Relaxed crystal structures

TiNb5C5 (C2/m), relaxed in r2SCAN:
{"group": "C2/m", "cell": {"a": 9.891, "b": 4.474, "c": 6.257, "beta": 108.84}, "sites": [["Ti", "2a", 0, 0, 0], ["Nb", "2c", 0, 0, 0.5], ["Nb", "4i", 0.3269, 0, 0.671], ["Nb", "4i", 0.3297, 0, 0.1607], ["C", "2b", 0, 0.5, 0], ["C", "4i", 0.164, 0, 0.3308], ["C", "4i", 0.1671, 0, 0.8362]]}
